Relaxed crystal structures

Ti48SnSi15 (P-6m2), relaxed in r2SCAN:
{"group": "P-6m2", "cell": {"a": 11.287, "c": 9.053}, "sites": [["Sn", "1a", 0, 0, 0], ["Si", "3j", 0.5009, 0.4991, 0], ["Ti", "3j", 0.2484, 0.7516, 0], ["Ti", "3j", 0.7474, 0.2526, 0], ["Ti", "6l", 0.2549, 0.2605, 0], ["Si", "6n", 0.1667, 0.8333, 0.2495], ["Si", "2i", "2/3", "1/3", 0.2506], ["Ti", "6n", 0.9171, 0.0829, 0.2569], ["Ti", "6n", 0.4194, 0.5806, 0.2492], ["Ti", "12o", 0.42, 0.0811, 0.2514], ["Si", "1b", 0, 0, 0.5], ["Si", "3k", 0.4996, 0.5004, 0.5], ["Ti", "3k", 0.2478, 0.7522, 0.5], ["Ti", "3k", 0.7475, 0.2525, 0.5], ["Ti", "6m", 0.2474, 0.2534, 0.5]]}

Ti3Si (Cmcm), no spin, relaxed in r2SCAN:
{"group": "Cmcm", "cell": {"a": 5.787, "b": 9.504, "c": 4.498}, "sites": [["Si", "4c", 0, 0.3322, 0.25], ["Ti", "4c", 0, 0.8434, 0.25], ["Ti", "8g", 0.2646, 0.0935, 0.25]]}

Ti48Si15Bi (P-6m2), relaxed in r2SCAN:
{"group": "P-6m2", "cell": {"a": 11.289, "c": 9.072}, "sites": [["Bi", "1a", 0, 0, 0], ["Si", "3j", 0.5013, 0.4987, 0], ["Ti", "3j", 0.2485, 0.7515, 0], ["Ti", "3j", 0.7474, 0.2526, 0], ["Ti", "6l", 0.2584, 0.2634, 0], ["Si", "6n", 0.1666, 0.8334, 0.2491], ["Si", "2i", "2/3", "1/3", 0.2508], ["Ti", "6n", 0.9166, 0.0834, 0.2599], ["Ti", "6n", 0.4193, 0.5807, 0.2488], ["Ti", "12o", 0.4197, 0.0809, 0.2518], ["Si", "1b", 0, 0, 0.5], ["Si", "3k", 0.4994, 0.5006, 0.5], ["Ti", "3k", 0.248, 0.752, 0.5], ["Ti", "3k", 0.7475, 0.2525, 0.5], ["Ti", "6m", 0.2473, 0.2536, 0.5]]}

Ti48Si15I (P-6m2), no spin, relaxed in r2SCAN:
{"group": "P-6m2", "cell": {"a": 11.271, "c": 9.07}, "sites": [["I", "1a", 0, 0, 0], ["Si", "3j", 0.5012, 0.4988, 0], ["Ti", "3j", 0.248, 0.752, 0], ["Ti", "3j", 0.7473, 0.2527, 0], ["Ti", "6l", 0.2577, 0.2616, 0], ["Si", "6n", 0.1665, 0.8335, 0.2492], ["Si", "2i", "2/3", "1/3", 0.2508], ["Ti", "6n", 0.9168, 0.0832, 0.2588], ["Ti", "6n", 0.4192, 0.5808, 0.2488], ["Ti", "12o", 0.4189, 0.0803, 0.2519], ["Si", "1b", 0, 0, 0.5], ["Si", "3k", 0.4995, 0.5005, 0.5], ["Ti", "3k", 0.2478, 0.7522, 0.5], ["Ti", "3k", 0.7473, 0.2527, 0.5], ["Ti", "6m", 0.2465, 0.2522, 0.5]]}

Ti48PbSi15 (P-6m2), relaxed in r2SCAN:
{"group": "P-6m2", "cell": {"a": 11.291, "c": 9.066}, "sites": [["Pb", "1a", 0, 0, 0], ["Si", "3j", 0.5012, 0.4988, 0], ["Ti", "3j", 0.2485, 0.7515, 0], ["Ti", "3j", 0.7474, 0.2526, 0], ["Ti", "6l", 0.2571, 0.2626, 0], ["Si", "6n", 0.1666, 0.8334, 0.2492], ["Si", "2i", "2/3", "1/3", 0.2507], ["Ti", "6n", 0.9168, 0.0832, 0.2592], ["Ti", "6n", 0.4194, 0.5806, 0.2489], ["Ti", "12o", 0.4201, 0.0812, 0.2518], ["Si", "1b", 0, 0, 0.5], ["Si", "3k", 0.4995, 0.5005, 0.5], ["Ti", "3k", 0.2479, 0.7521, 0.5], ["Ti", "3k", 0.7475, 0.2525, 0.5], ["Ti", "6m", 0.2475, 0.2538, 0.5]]}
